Relaxed surfaces of GeSc3ZnAl7 (P-1)

Miller indices refer to the conventional cell with roughly a = 5.8 Å, b = 5.8 Å, c = 7.1 Å, alpha = 90.3°, beta = 90.0°, gamma = 120.0°. A slab's termination, or an adsorbate's site, needn't be the most stable one. Unless it was free, the lattice is the bulk crystal's, which may come from another functional.

A (001) slab (14 Al, 2 Ge, 6 Sc and 2 Zn atoms), relaxed in r2SCAN with the first 8 atoms held:
24
Lattice="5.7478 0 0 2.8684 5.0007 0 0 0 26.6747" pbc="T T F"
Al 1.464 0.804 12.111
Al 4.294 0.823 12.132
Sc 2.862 3.324 12.18
Al 5.735 3.278 12.159
Al 1.427 2.436 14.495
Zn 4.301 2.436 14.495
Ge 2.862 4.937 14.495
Sc 5.736 4.937 14.495
Al 1.508 2.464 7.331
Ge 2.895 4.928 7.328
Zn 4.243 2.488 7.413
Sc 5.763 4.944 7.458
Sc 5.736 1.638 9.778
Al 2.862 1.652 9.768
Al 4.274 4.122 9.772
Al 7.197 4.114 9.777
Sc 5.734 1.534 16.773
Al 2.86 1.552 16.88
Al 4.328 4.053 16.905
Al 7.109 4.069 16.925
Sc 2.853 3.225 19.183
Al 1.442 0.709 19.336
Al 4.277 0.712 19.338
Al 5.728 3.234 19.337

A (2-21) slab (35 Al, 5 Ge, 15 Sc and 5 Zn atoms), relaxed in r2SCAN:
60
Lattice="5.765 0 0 2.7872 14.9289 0 0 0 24.3693" pbc="T T F"
Al 1.345 0.842 7.343
Al 2.852 3.311 7.276
Al 2.809 8.336 7.344
Al 5.751 8.349 7.334
Al 5.675 3.348 7.361
Zn 4.313 5.735 7.354
Al 7.194 10.779 7.358
Al 2.816 13.302 7.406
Ge 5.655 13.296 7.367
Sc 4.235 0.783 7.503
Sc 4.297 10.869 7.471
Sc 1.433 5.799 7.602
Al 2.801 9.955 9.745
Al 5.738 0.013 9.804
Sc 1.401 2.529 9.844
Al 4.279 2.478 9.798
Ge 2.846 4.942 9.812
Al 5.671 4.964 9.823
Sc 4.206 7.426 9.791
Al 7.084 7.569 9.788
Al 5.679 9.969 9.788
Zn 4.238 12.493 9.778
Al 5.574 14.917 9.821
Sc 7.124 12.449 9.9
Al 2.789 1.68 12.204
Al 5.707 1.685 12.175
Zn 1.348 4.169 12.185
Sc 4.231 4.169 12.185
Al 2.755 6.653 12.194
Al 5.672 6.658 12.165
Al 4.235 9.095 12.162
Sc 7.12 9.188 12.173
Ge 2.742 11.633 12.185
Al 5.624 11.633 12.185
Sc 4.129 14.079 12.197
Al 7.014 14.172 12.208
Al 2.791 3.374 14.546
Sc 1.296 5.809 14.526
Al 5.675 8.35 14.549
Sc 4.125 10.818 14.469
Al 1.377 0.769 14.582
Sc 4.256 0.912 14.578
Ge 5.615 3.396 14.557
Al 4.183 5.86 14.571
Al 2.724 8.325 14.566
Zn 7.011 10.774 14.591
Al 2.683 13.312 14.625
Al 5.57 13.298 14.582
Sc 1.264 2.539 16.767
Sc 4.226 7.555 16.866
Sc 6.952 12.397 16.898
Al 5.653 0.002 17.026
Zn 4.149 2.603 17.015
Al 2.787 4.99 17.009
Al 7.116 7.496 17.026
Al 2.668 9.965 16.964
Ge 5.594 9.971 17.003
Al 4.055 12.488 17.011
Al 5.497 14.918 17.035
Al 5.609 5.027 17.093

A (021) slab (35 Al, 5 Ge, 15 Sc and 5 Zn atoms), relaxed in r2SCAN:
60
Lattice="5.7478 0 0 2.882 14.9945 0 0 0 24.3834" pbc="T T F"
Al 1.486 0.825 7.307
Ge 2.911 8.367 7.327
Zn 4.268 0.794 7.366
Al 5.769 3.386 7.395
Al 1.419 5.801 7.386
Al 4.355 5.805 7.37
Al 4.32 10.87 7.36
Al 7.226 10.86 7.38
Al 5.763 13.357 7.363
Sc 5.771 8.35 7.484
Sc 2.892 13.334 7.491
Sc 2.89 3.333 7.613
Ge 2.855 1.664 9.803
Sc 5.725 1.694 9.801
Al 1.396 4.249 9.846
Al 4.369 4.265 9.836
Sc 2.882 6.708 9.84
Al 5.758 6.71 9.824
Al 4.262 9.21 9.76
Zn 7.216 9.201 9.77
Al 2.873 11.659 9.798
Al 4.316 14.176 9.783
Al 7.181 14.16 9.78
Sc 5.745 11.665 9.924
Sc 2.868 0.078 12.135
Al 5.741 0.089 12.185
Zn 1.429 2.566 12.192
Al 4.303 2.566 12.192
Al 2.865 5.043 12.198
Sc 5.737 5.054 12.249
Al 1.449 7.537 12.171
Al 4.276 7.532 12.185
Sc 2.87 10.063 12.192
Ge 5.744 10.063 12.192
Al 4.29 12.589 12.212
Al 7.212 12.594 12.198
Al 1.461 0.883 14.537
Al 4.236 0.866 14.547
Sc 5.742 8.461 14.459
Sc 2.857 13.418 14.543
Sc 2.88 3.437 14.582
Ge 5.75 3.468 14.581
Al 1.423 5.951 14.6
Al 4.306 5.966 14.603
Al 2.867 8.468 14.585
Zn 4.271 10.925 14.614
Al 7.225 10.916 14.623
Al 5.729 13.416 14.559
Sc 5.716 1.798 16.771
Sc 2.848 6.792 16.892
Sc 5.716 11.776 16.899
Al 2.836 1.746 16.989
Zn 4.337 4.338 17.017
Al 5.724 6.769 17.02
Al 4.261 9.266 17.003
Al 7.168 9.256 17.023
Al 4.32 14.325 16.997
Al 7.132 14.321 17.014
Al 1.371 4.306 17.076
Ge 2.829 11.759 17.056
